Relaxed structures: amorphous SiO2/HfO2 with an oxide layer of 50% C and 50% Ga

Each slab has the added oxide between SiO2 below and HfO2 above. Learned potentials melted, quenched and relaxed it. DFT then relaxed only its middle, for up to 12 steps.

A slab (C4Ga4Hf24O110Si24), relaxed in r2SCAN:
166
Lattice="10.5 0 0 0 10.5 0 0 0 29" pbc="T T F"
O 2.867 2.865 5.119
O 5.545 3.432 5.085
O 0.218 3.483 5.08
O 0.972 0.906 5.217
O 7.656 1.917 5.154
O 0.403 8.743 5.274
O 8.999 10.304 5.274
O 10.279 6.094 5.391
O 8.203 4.44 5.49
Si 1.363 2.436 5.607
Si 7.058 3.302 5.702
Si 9.795 4.607 5.841
O 2.228 7.192 5.803
Si 0.024 10.211 5.795
Si 7.805 0.562 6.019
Si 4.264 2.882 5.965
Si 0.621 7.326 6.014
O 6.435 10.212 6.015
O 4.045 9.175 6.264
O 4.459 1.349 6.493
Si 3.308 7.849 6.812
Si 5.028 10.358 6.797
O 4.31 6.599 7.102
O 1.403 2.57 7.229
O 4.238 3.925 7.222
O 6.815 3.069 7.273
O 0.079 10.281 7.433
O 10.083 4.404 7.452
O 8.265 0.832 7.564
O 2.075 5.135 7.634
O 0.199 7.421 7.599
Si 3.682 5.298 7.856
Si 1.043 3.939 8.029
O 2.537 8.238 8.201
O 5.268 10.115 8.376
Si 9.358 0.05 8.485
Si 6.938 3.22 8.839
Si 1.167 7.706 8.875
O 8.682 9.18 8.906
O 6.749 4.792 9.123
O 8.407 2.837 9.367
O 4.074 5.552 9.407
O 5.79 2.345 9.552
O 0.454 3.721 9.57
O 10.053 0.794 9.734
O 1.394 6.403 9.837
O 7.748 7.074 9.779
O 0.681 8.817 9.937
Si 5.287 9.649 9.931
O 4.696 8.136 10.069
Si 8.05 8.572 10.241
Si 9.486 3.533 10.349
Si 7.323 5.65 10.349
Si 4.574 6.586 10.575
O 6.772 9.496 10.58
O 4.592 0.375 10.768
Si 5.062 1.938 10.936
O 8.663 4.865 10.922
Si 0.195 1.186 11.176
O 1.649 1.889 11.194
O 5.966 5.99 11.236
O 3.876 3.017 11.263
Si 1.82 6.246 11.408
O 9.065 8.512 11.495
Si 0.174 8.745 11.491
O 9.745 2.48 11.587
O 3.383 6.607 11.666
O 1.714 4.657 11.808
Si 2.384 3.137 11.938
O 0.342 10.29 12.027
O 6.144 2.11 12.144
O 0.924 7.432 12.151
O 2.438 2.81 13.513
Ga 5.922 3.18 13.517
O 4.599 4.624 13.964
O 6.811 4.731 13.972
C 5.733 5.4 14.353
O 8.43 8.639 14.714
O 5.038 2.232 14.92
Ga 3.477 3.374 14.855
O 5.649 6.455 14.891
O 0.32 0.818 15.09
O 1.079 9.18 15.054
O 9.955 5.926 15.229
C 10.038 4.785 15.338
O 10.118 3.617 15.409
C 8.155 9.511 15.403
C 1.116 10.306 15.452
O 7.845 10.409 16.099
Ga 1.053 2.095 16.199
O 2.42 3.357 16.292
O 2.012 0.293 16.388
Ga 6.022 1.987 16.426
O 7.264 3.219 16.474
O 5.885 0.97 17.856
O 0.664 2.338 17.937
O 1.21 5.306 18.217
O 8.992 5.342 18.221
O 6.484 5.382 18.225
O 1.227 8.598 18.195
O 6.465 8.65 18.245
Hf 7.75 3.711 18.348
O 3.697 5.229 18.285
O 3.714 8.635 18.252
O 8.938 8.736 18.285
O 3.36 1.707 18.363
O 8.567 1.7 18.4
Hf 2.478 10.261 18.406
Hf 2.368 3.581 18.566
Hf 7.621 10.373 18.641
Hf 2.394 6.947 18.665
Hf 7.642 7.009 18.69
O 0.921 0.126 19.648
O 6.152 3.282 19.55
Hf 4.913 1.635 19.721
Hf 10.172 1.817 19.706
Hf 5.091 5.18 19.726
Hf 10.346 8.76 19.728
Hf 10.349 5.244 19.772
Hf 5.087 8.688 19.774
O 0.991 3.488 20.07
O 0.984 6.992 20.106
O 6.228 6.962 20.131
O 6.225 10.48 20.09
O 3.723 3.477 20.21
O 8.94 3.56 20.165
O 3.708 6.955 20.225
O 8.961 6.992 20.232
O 3.671 10.384 20.17
O 8.968 10.446 20.232
O 4.849 1.723 21.88
O 10.1 1.724 21.882
O 4.851 5.225 21.883
O 10.101 5.224 21.883
O 4.851 8.723 21.883
O 10.101 8.723 21.882
O 2.322 1.722 22.077
O 7.572 1.721 22.076
O 2.322 5.22 22.077
O 7.573 5.22 22.078
O 2.323 8.719 22.078
O 7.572 8.721 22.078
Hf 3.436 3.47 22.365
Hf 8.688 3.47 22.366
Hf 3.437 6.97 22.367
Hf 8.687 6.972 22.366
Hf 3.436 10.471 22.365
Hf 8.686 10.471 22.364
Hf 0.85 1.719 23.466
Hf 6.099 1.719 23.466
Hf 0.85 5.219 23.468
Hf 6.101 5.219 23.467
Hf 0.851 8.718 23.467
Hf 6.1 8.719 23.466
O 4.805 3.473 23.838
O 10.054 3.473 23.84
O 4.804 6.973 23.841
O 10.054 6.974 23.842
O 4.804 10.474 23.838
O 10.055 10.473 23.839
O 1.996 3.469 23.891
O 7.246 3.469 23.89
O 1.995 6.967 23.89
O 7.245 6.968 23.89
O 1.996 10.469 23.888
O 7.246 10.469 23.888

A slab (C4Ga4Hf24O110Si24), relaxed in r2SCAN:
166
Lattice="10.5 0 0 0 10.5 0 0 0 29" pbc="T T F"
O 1.528 5.65 5.024
O 10.086 7.745 5.124
O 2.357 2.89 5.226
O 7.409 8.107 5.212
O 4.692 8.739 5.165
O 2.846 0.21 5.273
O 0.362 1.265 5.299
O 3.949 4.829 5.649
O 2.122 8.178 5.644
Si 0.961 7.053 5.706
O 8.904 10.155 5.693
Si 1.901 1.433 5.787
Si 2.369 4.428 5.779
Si 8.849 8.543 5.845
O 8.444 2.309 5.925
O 6.804 4.389 5.938
Si 3.306 9.261 5.872
Si 5.981 8.136 5.975
Si 9.491 1.085 6.145
Si 5.364 5.053 6.419
O 5.612 6.641 6.459
Si 8.04 3.655 6.748
O 9.398 4.539 7
O 1.598 4.3 7.235
O 0.579 6.617 7.223
O 6.166 9.104 7.283
O 1.927 1.31 7.42
O 8.875 8.168 7.419
O 3.611 9.394 7.471
O 9.86 1.13 7.732
Si 0.256 5.11 7.738
O 5.057 4.369 7.85
O 7.438 3.297 8.225
Si 4.966 9.235 8.362
Si 0.757 1.27 8.537
O 0.513 9.707 8.492
Si 9.721 8.73 8.76
Si 6.097 3.819 8.946
O 0.267 4.83 9.294
O 4.955 0.103 9.403
O 5.137 8.075 9.469
O 9.659 7.265 9.641
O 6.46 5.152 9.741
O 5.472 2.63 9.823
O 0.975 1.937 9.921
O 8.97 9.581 9.991
Si 4.862 1.307 10.509
O 1.958 6.639 10.454
Si 1.079 5.298 10.616
O 3.333 1.677 11.021
O 2.076 4.079 10.999
O 0.955 9.069 11.043
Si 9.242 6.764 11.138
Si 4.906 8.101 11.095
Si 1.923 2.479 11.164
Si 6.362 5.548 11.294
O 3.416 8.617 11.347
Si 9.915 9.476 11.319
O 7.784 6.283 11.53
Si 1.992 7.913 11.495
O 10.334 5.649 11.621
O 5.173 6.595 11.581
O 5.803 1.148 11.931
O 8.782 2.701 11.929
O 9.961 0.366 12.04
O 5.792 9.093 11.993
O 6.061 4.237 12.119
O 9.442 8.082 12.158
O 0.99 2.316 12.476
Ga 7.053 2.807 12.49
Si 9.921 1.843 12.68
O 1.726 7.389 12.985
Si 6.158 10.296 13.015
O 7.742 10.243 13.147
Ga 0.141 7.623 13.825
O 9.57 1.635 14.255
O 3.387 2.491 14.303
O 6.963 2.885 14.254
O 0.019 9.31 14.408
Ga 9.022 10.239 14.454
O 5.481 10.401 14.49
O 4.399 7.242 14.842
O 10.168 6.283 14.911
C 3.572 6.473 15.113
C 2.794 2.78 15.239
O 2.74 5.772 15.43
Hf 8.04 2.308 15.689
O 7.964 0.311 15.847
O 2.251 10.216 15.947
O 2.196 3.061 16.199
C 1.808 9.228 16.305
Hf 5.96 0.02 16.524
O 9.372 3.37 16.629
O 9.049 8.307 16.562
O 1.471 8.164 16.662
Hf 10.003 6.652 16.807
O 6.258 2.229 16.892
O 6.168 8.501 17.021
O 4.502 0.067 17.803
O 8.59 5.721 17.795
O 0.041 10.479 18.011
O 4.128 4.959 18.104
O 0.751 5.305 18.073
O 7.389 0.021 18.207
C 6.048 7.956 18.166
Hf 9.023 9.278 18.25
Hf 5.526 3.443 18.391
Hf 9.538 3.771 18.501
Hf 2.37 3.964 18.452
O 4.935 7.575 18.592
O 3.647 2.467 18.711
O 0.86 2.687 18.802
O 7.418 3.96 18.853
O 7.147 7.763 18.888
O 10.098 7.667 18.95
Hf 4.151 0.675 19.648
Hf 7.62 5.841 19.628
Hf 0.4 0.912 19.682
O 9.108 2.145 19.671
O 2.57 7.272 19.722
Ga 4.113 6.279 19.795
Hf 7.422 1.024 19.895
O 5.766 2.153 19.877
Hf 0.847 6.462 19.869
O 2.254 0.098 20.164
O 9.426 5.109 20.245
O 5.696 5.243 20.161
O 2.265 4.774 20.254
O 9.202 10.149 20.263
O 5.797 10.17 20.341
O 0.539 0.925 21.907
O 4.04 0.923 21.909
O 7.543 0.926 21.909
O 0.542 6.173 21.907
O 4.041 6.173 21.904
O 7.541 6.176 21.906
O 0.545 3.647 22.103
O 4.043 3.647 22.104
O 7.543 3.648 22.102
O 0.547 8.898 22.105
O 4.043 8.897 22.105
O 7.543 8.899 22.103
Hf 2.294 4.762 22.391
Hf 5.793 4.762 22.39
Hf 9.294 4.762 22.389
Hf 2.296 10.012 22.394
Hf 5.793 10.012 22.393
Hf 9.295 10.012 22.392
Hf 0.544 2.175 23.492
Hf 4.043 2.177 23.493
Hf 7.544 2.177 23.492
Hf 0.544 7.425 23.491
Hf 4.043 7.424 23.491
Hf 7.542 7.426 23.491
O 2.291 0.884 23.864
O 5.793 0.883 23.864
O 9.294 0.88 23.864
O 2.294 3.325 23.921
O 5.794 3.324 23.918
O 9.294 3.321 23.914
O 2.295 6.133 23.861
O 5.792 6.132 23.861
O 9.292 6.13 23.861
O 2.294 8.574 23.923
O 5.793 8.573 23.919
O 9.294 8.57 23.915

A slab (C4Ga4Hf24O110Si24), relaxed in r2SCAN:
166
Lattice="10.5 0 0 0 10.5 0 0 0 29" pbc="T T F"
O 2.196 9.582 5.023
O 3.457 1.497 5.162
O 4.907 9.695 5.182
O 2.229 6.995 5.308
O 3.56 4.339 5.405
O 10.252 8.343 5.539
Si 3.481 10.419 5.593
Si 1.383 8.343 5.742
O 7.583 8.795 5.793
Si 3.714 2.834 6.092
Si 2.72 5.62 6.072
O 10.402 2.577 6.303
Si 6.082 9.27 6.258
O 9.355 0.16 6.378
O 1.267 4.969 6.393
Si 9.071 9.065 6.449
O 5.261 2.635 6.613
O 6.335 0.138 7.074
Si 0.986 3.529 7.067
O 5.471 8.047 7.122
Si 9.438 1.567 7.159
O 2.467 2.821 7.189
O 3.37 10.364 7.234
O 7.912 2.169 7.312
O 3.667 6.087 7.319
O 1.453 8.596 7.348
Si 6.341 1.71 7.429
O 9.073 8.654 8.038
Si 4.519 7.212 8.131
Si 2.511 9.425 8.252
O 0.241 3.894 8.44
O 10.253 1.353 8.553
O 9.43 6.233 8.779
O 3.45 8.221 8.842
O 5.806 1.857 8.967
O 5.419 6.453 9.222
Si 9.244 7.741 9.34
O 1.651 10.309 9.331
Si 0.018 5.152 9.41
O 1.474 5.814 9.791
Si 0.503 0.85 9.856
O 4.277 10.365 10.127
Si 5.592 0.854 10.186
O 7.847 7.831 10.175
O 6.844 10.317 10.178
O 10.493 8.164 10.302
O 1.134 2.117 10.633
O 10.059 4.378 10.77
O 9.84 0.286 10.863
Ga 5.41 6.157 11.002
Si 7.054 8.954 11.005
Si 2.142 5.76 11.308
O 5.498 8.323 11.303
O 2.494 8.769 11.349
Si 4.029 9.268 11.321
O 3.664 6.16 11.427
Si 0.626 3.379 11.522
O 5.435 1.623 11.598
Si 0.95 8.261 11.635
O 1.95 4.253 11.87
O 6.592 5.404 12.117
O 1.2 6.774 12.203
O 8.001 9.354 12.264
Si 9.393 10.236 12.328
O 0.149 9.224 12.695
O 4.233 10.055 12.713
Si 4.485 1.156 12.845
O 10.424 2.954 12.877
O 3.148 1.977 13.023
O 7.722 3.17 13.181
O 9.095 0.892 13.419
Si 6.609 4.397 13.421
Si 9.113 2.522 13.711
O 5.093 3.901 13.654
O 5.14 7.137 13.969
Ga 3.399 3.427 14.114
O 5.455 1.172 14.197
O 7.157 5.082 14.802
O 2.135 4.352 14.898
C 5.821 7.348 14.871
O 9.485 3.049 15.235
O 2.491 9.799 15.236
C 5.229 1.809 15.321
C 2.682 8.686 15.449
O 9.943 8.177 15.495
O 4.02 2.151 15.614
C 9.983 9.335 15.636
O 2.893 7.551 15.659
O 6.485 7.65 15.784
O 10.026 10.479 15.773
Ga 0.714 4.258 15.923
O 6.259 2.025 16.009
Ga 8.325 4.527 16.085
O 9.918 5.503 16.184
O 1.03 3.295 17.504
O 8.188 3.295 17.622
O 7.929 5.837 17.596
O 1.374 5.899 17.73
O 1.175 8.39 17.733
O 4.717 0.659 17.756
O 8.215 0.736 17.793
O 1.228 0.789 17.767
O 4.693 5.938 17.753
Hf 9.986 7.011 17.85
O 8.246 8.324 17.802
O 4.678 8.414 17.792
O 4.71 3.135 17.993
Hf 3.046 1.8 18.067
Hf 6.44 1.833 18.111
Hf 9.936 1.801 18.088
Hf 2.983 7.081 18.149
Hf 6.398 7.14 18.103
Hf 1.206 4.516 19.251
Hf 8.139 4.538 19.288
Hf 4.711 4.576 19.312
O 9.906 5.627 19.321
Hf 1.188 9.739 19.25
Hf 8.239 9.72 19.262
Hf 4.715 9.764 19.277
O 2.97 0.376 19.514
O 6.461 0.355 19.537
O 9.971 0.372 19.526
O 2.958 5.636 19.615
O 6.444 5.691 19.593
O 2.769 3.074 19.657
O 6.567 3.117 19.738
O 9.953 3.087 19.676
O 2.926 8.35 19.73
O 9.984 8.327 19.694
O 6.452 8.355 19.724
O 1.198 4.243 21.404
O 4.697 4.242 21.405
O 8.199 4.244 21.404
O 1.197 9.491 21.386
O 4.694 9.49 21.385
O 8.196 9.491 21.387
O 1.199 1.72 21.595
O 4.702 1.717 21.594
O 8.201 1.719 21.596
O 1.198 6.965 21.587
O 4.699 6.965 21.588
O 8.198 6.965 21.587
Hf 2.951 2.834 21.89
Hf 6.45 2.834 21.891
Hf 9.949 2.835 21.89
Hf 2.949 8.082 21.87
Hf 6.449 8.082 21.87
Hf 9.949 8.081 21.87
Hf 1.2 0.245 22.973
Hf 4.7 0.243 22.973
Hf 8.2 0.245 22.974
Hf 1.198 5.501 22.983
Hf 4.698 5.502 22.984
Hf 8.198 5.502 22.985
O 2.95 9.456 23.338
O 6.447 9.456 23.337
O 9.952 9.454 23.338
O 2.95 1.395 23.41
O 6.452 1.394 23.412
O 9.95 1.394 23.412
O 2.947 4.209 23.359
O 6.448 4.21 23.358
O 9.947 4.209 23.359
O 2.947 6.651 23.403
O 6.448 6.652 23.405
O 9.948 6.651 23.405

A slab (C4Ga4Hf24O110Si24), relaxed in r2SCAN:
166
Lattice="10.5 0 0 0 10.5 0 0 0 30" pbc="T T F"
O 2.8 1.732 5.436
O 3.78 4.45 5.529
O 2.109 9.531 5.669
O 5.702 6.305 5.784
O 2.849 6.98 5.861
Si 3.501 2.99 6.218
Si 4.111 5.93 6.18
O 8.087 7.658 6.255
Si 2.239 0.499 6.367
Si 1.842 8.138 6.51
O 0.204 7.961 6.567
O 4.866 2.257 6.709
O 8.111 5.045 6.657
Si 7.133 6.383 6.657
O 0.777 1.049 6.794
O 9.102 10.183 6.772
Si 9.228 8.556 7.024
O 8.94 2.442 7.082
Si 9.775 1.052 7.381
O 2.535 3.349 7.483
O 3.264 0.193 7.648
Si 8.142 3.76 7.682
O 4.159 5.885 7.804
O 6.579 3.515 7.96
O 2.259 8.384 8.079
Si 5.511 2.351 8.183
O 6.653 6.576 8.199
O 4.837 8.443 8.213
Si 3.508 9.333 8.542
Si 5.133 6.892 8.647
O 8.918 8.432 8.615
O 6.283 1.079 8.829
O 9.939 0.973 9.001
Si 2.794 3.078 9.052
O 8.663 4.085 9.193
O 4.367 2.756 9.252
O 1.894 1.835 9.586
O 2.381 4.415 9.869
O 4.864 6.346 10.127
Si 8.258 8.673 10.058
O 3.49 9.727 10.147
Si 0.439 1.459 10.164
Si 6.977 0.961 10.306
O 8.038 10.252 10.324
O 6.79 8.077 10.495
Si 8.834 3.454 10.649
O 7.725 2.319 10.735
O 10.305 2.777 10.86
O 9.307 7.985 11.087
O 0.488 0.287 11.26
O 5.822 0.832 11.382
Si 2.171 4.715 11.448
Si 4.861 5.52 11.533
O 5.227 3.964 11.562
O 0.748 5.415 11.747
O 8.731 4.567 11.808
Si 3.644 9.854 11.8
O 3.312 5.713 12.03
Si 6.224 7.97 12.04
Ga 5.016 2.258 12.205
O 2.349 3.285 12.199
O 4.884 8.871 12.253
O 5.845 6.444 12.45
O 2.208 9.313 12.485
O 3.681 0.797 12.601
Si 9.975 5.11 12.714
Si 9.111 7.967 12.697
Si 0.795 10.097 12.676
O 7.536 8.355 12.973
O 10.144 9.102 13.233
O 8.4 1.348 13.315
O 9.496 6.532 13.344
Ga 1.271 2.834 13.534
O 0.681 0.882 13.779
O 10.419 4.004 13.82
O 5.437 2.249 13.982
C 7.859 0.652 14.056
C 2.945 6.358 14.836
O 3.366 7.452 14.786
O 7.315 10.437 14.798
Hf 4.178 1.17 14.924
O 2.321 2.168 14.885
O 2.537 5.287 14.906
Si 1.201 0.909 15.456
O 2.385 10.277 15.483
O 4.97 9.854 15.706
O 10.258 10.376 15.874
O 8.534 2.513 16.073
C 8.309 3.636 16.246
O 8.066 4.763 16.417
O 7.835 7.557 16.493
Hf 3.303 8.925 16.648
O 4.49 1.953 16.715
O 0.948 1.772 16.821
Hf 6.613 9.105 16.821
C 9.687 10.244 17.02
O 8.454 10.126 17.131
O 1.87 7.696 17.191
O 4.925 7.884 17.331
O 10.407 10.23 18.123
Hf 8.299 6.728 18.182
O 6.078 0.069 18.276
O 10.034 5.438 18.324
O 3.101 10.276 18.284
Hf 4.598 1.469 18.547
O 6.465 5.756 18.538
O 3.206 5.697 18.584
Hf 1.221 1.304 18.697
Hf 1.189 6.674 18.733
Ga 4.847 6.702 18.823
O 7.212 8.288 18.82
O 2.814 2.429 19.174
O 9.895 7.824 19.191
O 8.116 3.312 19.358
O 5.128 3.131 19.538
O 0.142 2.492 19.675
Hf 9.811 4.213 19.955
Hf 3.22 4.256 19.991
Hf 6.644 4.369 20.013
O 4.796 8.204 19.982
Hf 6.479 9.617 20.026
O 1.901 7.821 20.121
Hf 3.104 9.299 20.138
Ga 9.972 9.454 20.091
O 1.318 5.123 20.362
O 1.194 10.455 20.394
O 4.73 0.283 20.512
O 8.299 5.597 20.55
O 8.348 10.339 20.482
O 4.794 5.468 20.57
O 3.046 4.224 22.155
O 6.545 4.223 22.157
O 10.045 4.225 22.158
O 3.046 9.472 22.155
O 6.545 9.473 22.156
O 10.044 9.474 22.155
O 10.047 6.752 22.349
O 3.046 1.5 22.351
O 6.546 1.501 22.353
O 10.045 1.501 22.352
O 6.547 6.75 22.352
O 3.046 6.751 22.353
Hf 1.295 0.388 22.637
Hf 4.796 0.387 22.64
Hf 8.294 0.389 22.64
Hf 1.295 5.638 22.64
Hf 4.796 5.638 22.64
Hf 8.296 5.638 22.64
Hf 3.046 2.974 23.739
Hf 6.546 2.975 23.741
Hf 10.046 2.974 23.741
Hf 3.046 8.224 23.74
Hf 6.547 8.223 23.74
Hf 10.046 8.223 23.738
O 1.299 4.268 24.112
O 4.792 4.269 24.113
O 8.292 4.27 24.115
O 1.294 9.518 24.111
O 4.795 9.518 24.113
O 8.294 9.518 24.113
O 1.295 1.827 24.163
O 4.795 1.828 24.164
O 8.296 1.829 24.165
O 1.295 7.078 24.165
O 4.796 7.078 24.165
O 8.298 7.077 24.165

A slab (C4Ga4Hf24O110Si24), relaxed in r2SCAN:
166
Lattice="10.5 0 0 0 10.5 0 0 0 30" pbc="T T F"
O 2.996 5.014 5.33
O 5.366 3.873 5.731
O 5.246 6.572 5.671
Si 4.455 5.193 6.033
O 0.257 4.085 6.294
O 7.318 8.254 6.265
Si 1.819 4.564 6.397
O 7.016 1.911 6.47
O 10.146 8.079 6.619
Si 5.887 7.631 6.755
O 3.101 0.407 6.851
O 2.465 3.141 6.919
Si 5.922 2.995 6.991
O 4.772 8.794 7.008
O 1.563 6.036 7.061
Si 8.675 8.676 7.103
O 8.685 10.321 7.152
O 2.119 8.527 7.437
Si 8.118 1.306 7.503
Si 0.922 7.451 7.5
Si 3.167 1.871 7.599
O 9.255 2.443 7.615
Si 3.418 9.474 7.584
O 4.739 2.2 7.747
Si 10.026 3.853 7.748
O 4.248 5.209 7.691
O 6.521 4.073 8.082
O 9.201 5.213 8.148
O 6.17 6.789 8.129
O 8.483 7.932 8.529
Si 5.619 5.339 8.601
O 7.323 1.287 8.918
O 0.644 3.569 8.902
Si 9.276 6.598 9.047
O 0.328 7.123 8.993
O 2.486 1.594 9.054
O 3.622 9.763 9.187
Si 2.833 0.353 10.06
O 5.279 5.554 10.127
Si 7.381 0.931 10.483
Si 0.723 3.197 10.479
O 8.667 6.262 10.499
O 1.553 10.041 10.635
O 0.227 1.669 10.767
O 8.046 10.007 10.786
O 2.218 3.617 11.001
O 5.975 0.947 11.337
O 3.501 1.008 11.375
O 7.984 2.151 11.44
O 10.224 4.055 11.427
O 5.704 3.496 11.501
Si 5.456 5.062 11.64
Si 0.627 0.373 11.674
Si 8.216 6.443 12.046
Si 6.495 2.284 12.181
O 6.741 5.79 12.303
O 4.61 8.197 12.286
Si 8.49 9.533 12.286
O 10.072 9.844 12.273
Si 2.738 4.202 12.436
O 4 5.234 12.36
O 8.139 7.988 12.441
C 3.521 8.109 12.681
Si 3.024 1.318 12.891
O 1.45 0.939 12.958
Si 10.396 4.585 12.951
O 9.339 5.811 13.033
O 1.484 4.982 13.115
O 2.426 8.029 13.064
O 3.211 2.884 13.283
O 7.869 10.321 13.547
O 6.379 2.437 13.74
O 3.842 0.367 13.886
O 10.078 3.569 14.161
Ga 8.556 10.407 15.208
C 4.085 5.54 15.393
Si 4.13 10.409 15.403
Ga 6.473 2.006 15.467
O 7.922 4.497 15.647
O 4.335 8.793 15.607
O 10.298 10.043 15.594
O 3.096 6.004 15.677
O 8.28 1.652 15.837
O 5.319 0.77 16.009
Hf 9.621 3.333 16.047
O 8.876 7.513 16.051
O 2.712 0.008 16.316
O 7.511 9.24 16.303
C 6.904 4.537 16.386
O 6.11 3.52 16.495
O 0.561 2.166 16.669
O 0.309 5.051 16.761
Ga 10.398 6.811 16.8
C 8.028 8.174 16.762
O 0.956 8.387 16.886
Hf 0.85 0.34 17.072
O 6.634 5.535 17.119
Ga 3.279 8.713 17.078
O 7.669 7.772 17.93
O 2.44 7.487 18.169
O 9.22 3.598 18.304
O 3.966 3.768 18.429
O 4.311 9.604 18.398
O 9.874 9.991 18.484
O 10.173 6.771 18.707
Hf 5.655 4.693 18.804
O 4.957 6.791 18.793
Hf 0.469 4.573 18.862
O 1.816 10.355 18.884
Hf 6.036 8.702 18.998
O 6.96 10.459 19.09
Hf 0.776 8.567 19.151
O 1.349 2.922 19.421
O 6.551 3.016 19.454
O 2.058 5.37 19.905
O 7.315 5.361 19.951
Hf 8.325 3.341 20.097
Hf 3.124 3.363 20.122
Hf 3.433 6.791 20.145
Hf 3.375 10.186 20.13
Hf 8.599 10.223 20.073
Hf 8.614 6.775 20.174
O 7.406 8.341 20.437
O 4.009 1.536 20.554
O 9.253 1.56 20.568
O 9.814 4.947 20.593
O 2.174 8.436 20.563
O 4.544 5.006 20.665
O 9.906 8.54 20.662
O 4.713 8.627 20.672
O 3.335 3.273 22.301
O 8.586 3.272 22.293
O 3.348 6.783 22.298
O 8.599 6.783 22.288
O 3.334 10.295 22.303
O 8.585 10.295 22.292
O 0.616 3.278 22.499
O 5.864 3.278 22.497
O 0.626 6.782 22.489
O 5.874 6.782 22.486
O 0.615 10.285 22.498
O 5.863 10.285 22.498
Hf 4.747 1.532 22.789
Hf 9.999 1.531 22.782
Hf 4.759 5.031 22.78
Hf 10.012 5.03 22.775
Hf 4.759 8.533 22.782
Hf 10.011 8.532 22.774
Hf 2.091 3.278 23.888
Hf 7.342 3.278 23.881
Hf 2.097 6.78 23.882
Hf 7.349 6.781 23.874
Hf 2.089 10.283 23.889
Hf 7.342 10.284 23.881
O 8.643 5.03 24.244
O 8.644 8.535 24.243
O 0.941 1.531 24.312
O 3.385 1.534 24.27
O 6.194 1.533 24.31
O 8.636 1.533 24.261
O 0.952 5.034 24.306
O 3.393 5.031 24.252
O 6.204 5.036 24.302
O 0.951 8.528 24.305
O 3.393 8.534 24.254
O 6.205 8.529 24.304
